Relaxed point defects in Li3GeBO5 (Pna21)

Each is one defect in a periodic cell, named by the atoms that it adds and removes. Nearby atoms may have rearranged, and its site needn't be the most stable one. Unless it was free, the lattice is the bulk crystal's, which may come from another functional.

One Ge vacancy (B16Ge15Li48O80), relaxed in r2SCAN:
159
Lattice="-9.7355 0 0 4.8678 0 9.2017 9.7355 15.9825 0" pbc="T T T"
O 1.146 2.975 1.09
O -3.907 3.107 1.223
O -1.409 4.823 1.217
O 3.4 4.812 1.175
O -7.425 2.059 1.304
O -7.88 0.722 1.388
O 1.173 9.928 1.42
O 5.994 9.97 1.422
O 3.585 13.998 1.422
O 8.578 13.981 1.421
O -4.058 0.279 1.617
O -1.449 1.716 1.621
O -3.958 6.241 1.641
O -1.407 7.821 1.572
O 3.436 7.81 1.581
O 2.89 11.641 1.592
O 7.737 11.656 1.582
O 0.452 12.241 1.576
O 5.307 12.314 1.585
O 0.945 6.199 1.667
Li 1.129 14.07 1.887
Li 6.11 14.371 1.857
Ge -3.123 1.666 1.994
Li -5.65 3.256 1.988
Li -0.6 3.28 2.044
Li -3.133 4.661 2
Ge -0.741 6.301 1.993
Ge 4.093 6.277 1.972
Li -3.252 7.976 1.978
Li 1.615 7.964 1.995
Li -1.143 9.686 1.959
Li 3.731 9.672 1.959
B 1.476 11.263 2.02
B 6.32 11.309 2.017
B -0.965 12.641 2.014
B 3.902 12.656 2.02
Li 3.805 15.929 1.961
Li 1.738 4.584 2.064
Li 0.121 0.921 2.449
O 1.474 11.109 3.491
O 6.324 11.136 3.487
O 8.778 12.838 3.48
O 3.901 12.852 3.488
O -3.43 2.011 3.731
O -1.087 6.017 3.732
O 3.743 5.958 3.709
O -5.321 3.594 3.844
O 1.496 14.278 3.797
O 6.43 14.311 3.794
O 1.166 1.897 3.93
O -0.491 3.649 3.929
O 1.996 4.254 3.925
O -2.909 4.398 3.893
O 1.42 8.119 3.914
O 6.303 8.138 3.897
O -0.92 9.721 3.916
O 3.947 9.707 3.921
O 3.799 15.871 3.871
O 8.856 15.878 3.917
Li -4.091 0.027 4.161
Ge 3.163 14.315 4.224
Ge 8.104 14.362 4.178
Li 3.16 1.671 4.276
B -3.881 3.324 4.28
B 3.399 4.616 4.312
B -1.46 4.687 4.323
Li 1.135 6.233 4.302
Li 5.981 6.277 4.279
Li -1.599 7.982 4.286
Li 3.262 7.969 4.279
Ge 0.759 9.659 4.272
Ge 5.628 9.672 4.26
Li 3.162 11.3 4.308
Li 8.016 11.313 4.302
Li 0.726 12.682 4.305
Li 5.62 12.731 4.276
Li -1.142 1.739 4.404
B 0.954 3.197 4.395
Li 0.912 0.023 4.451
O -3.9 3.15 5.744
O 3.436 4.825 5.788
O -1.471 4.883 5.794
O 0.943 3.187 5.906
O 1.057 10.005 6.019
O 5.927 10.008 6.01
O 3.458 13.996 5.98
O 8.336 13.997 5.964
O -3.856 0.103 6.086
O 3.32 1.73 6.233
O 5.791 6.267 6.238
O 3.447 7.837 6.206
O -1.409 7.861 6.212
O 2.879 11.629 6.197
O 7.749 11.633 6.194
O 5.319 12.387 6.192
O 10.187 12.386 6.2
O 1.024 0.101 6.335
O -1.51 1.726 6.311
O 0.935 6.257 6.261
Ge -3.228 1.653 6.429
Li 8.903 15.92 6.537
Li 4.033 15.979 6.524
Ge 1.641 1.688 6.598
Li 4.161 3.286 6.611
Li -0.738 3.362 6.617
Li -3.148 4.679 6.563
Li 1.751 4.68 6.647
Ge -0.75 6.321 6.579
Ge 4.109 6.297 6.571
Li 1.608 8.001 6.566
Li 6.477 8.001 6.559
Li 3.782 9.695 6.611
Li 8.646 9.71 6.614
B 1.437 11.322 6.616
B 6.308 11.322 6.608
B 3.861 12.692 6.604
B 8.729 12.702 6.587
Li 6.217 14.285 6.616
Li 11.127 14.278 6.748
O 1.442 11.14 8.087
O 6.319 11.129 8.08
O 3.87 12.89 8.066
O 8.738 12.896 8.066
O -3.562 1.979 8.158
O -1.059 5.975 8.327
O 3.803 5.969 8.327
O 1.39 1.979 8.367
O 6.894 4.311 8.43
O 13.694 15.856 8.449
Li -1.472 1.72 8.492
O -0.432 3.6 8.514
O 4.46 3.615 8.542
O 2.013 4.331 8.541
O 1.433 8.14 8.483
O 6.292 8.122 8.472
O 8.709 15.854 8.471
O 3.96 9.734 8.584
O 8.819 9.727 8.577
O 6.352 14.295 8.721
O 11.303 14.305 8.737
B 5.906 3.266 8.803
Li 0.8 0.073 8.884
Li -3.938 0.153 8.854
Li 3.544 1.68 8.877
B -1.425 4.649 8.905
Li 1.105 6.284 8.893
Li 5.984 6.268 8.893
Li 3.274 7.974 8.864
Li 8.132 7.974 8.872
Ge 5.652 9.657 8.882
Ge 10.509 9.67 8.883
Li 3.142 11.336 8.893
Li 8.018 11.328 8.895
Li 5.554 12.647 8.889
Li 10.452 12.69 8.917
Ge 8.065 14.33 8.904
Ge 13.019 14.365 8.937
B 1.007 3.285 8.955
B 3.443 4.659 8.95
